Relaxed point defects in Ba2ZnGa (P21/m)

Each is one defect in a periodic cell, named by the atoms that it adds and removes. Nearby atoms may have rearranged, and its site needn't be the most stable one. Unless it was free, the lattice is the bulk crystal's, which may come from another functional.

One interstitial H atom (Ba32Ga16HZn16, net moment 8.4 μB), relaxed in r2SCAN with the lattice free:
65
Lattice="-10.7498 0 -9.8691 12.2041 -9.3039 0.1597 -12.2041 -9.3039 -0.1597" pbc="T T T"
Ba -15.29 -5.82 -9.271
Ba -9.188 -15.134 -9.194
Ba -15.276 -10.466 -9.238
Ba -9.188 -10.483 -9.194
Ba -9.2 -5.828 -9.177
Ba -9.2 -1.181 -9.177
Ba -3.086 -10.493 -9.111
Ba -3.072 -5.847 -9.078
H -14.521 -12.808 -8.356
Ga -18.357 -10.481 -7.73
Ga -12.184 -15.158 -7.574
Ga -6.146 -15.129 -7.567
Ga -12.184 -10.458 -7.574
Ga -6.146 -10.487 -7.567
Ga -12.249 -5.829 -7.623
Ga -6.153 -5.831 -7.57
Ga -0.045 -10.483 -7.463
Zn -13.075 -12.808 -7.305
Zn -13.035 -8.159 -7.314
Zn -6.913 -17.458 -7.215
Zn -6.944 -12.808 -7.222
Zn -6.913 -8.158 -7.215
Zn -0.831 -8.153 -7.154
Zn -6.932 -3.504 -7.211
Zn -0.818 -12.808 -7.147
Ba -10.093 -12.808 -5.874
Ba -16.089 -8.146 -5.88
Ba -9.985 -8.146 -5.803
Ba -9.994 -3.504 -5.796
Ba -3.883 -3.504 -5.774
Ba -3.889 -12.808 -5.747
Ba -3.885 -8.167 -5.72
Ba 2.219 -8.167 -5.643
Ba -12.956 -10.472 -4.266
Ba -6.855 -15.122 -4.206
Ba -6.855 -10.494 -4.206
Ba -6.852 -5.834 -4.201
Ba -0.755 -15.129 -4.112
Ba -0.755 -10.488 -4.112
Ba -0.752 -5.841 -4.107
Ba 5.352 -10.478 -4.041
Zn -9.916 -10.481 -2.776
Zn -9.928 -5.824 -2.794
Zn -3.821 -15.134 -2.696
Zn -3.821 -10.482 -2.696
Zn -3.819 -5.828 -2.722
Zn -3.819 -1.18 -2.722
Zn 2.276 -10.488 -2.635
Zn 2.288 -5.831 -2.616
Ga -4.602 -12.808 -2.388
Ga -10.686 -8.156 -2.439
Ga -4.585 -8.157 -2.362
Ga -4.574 -3.504 -2.365
Ga 1.518 -8.156 -2.28
Ga 1.518 -3.504 -2.307
Ga 1.487 -12.808 -2.247
Ga 7.619 -8.156 -2.202
Ba -7.649 -12.808 -0.806
Ba -7.643 -8.156 -0.822
Ba -1.541 -17.461 -0.741
Ba -1.605 -12.808 -0.702
Ba 4.563 -12.808 -0.666
Ba -1.541 -8.155 -0.741
Ba 4.561 -8.157 -0.662
Ba -1.53 -3.504 -0.741
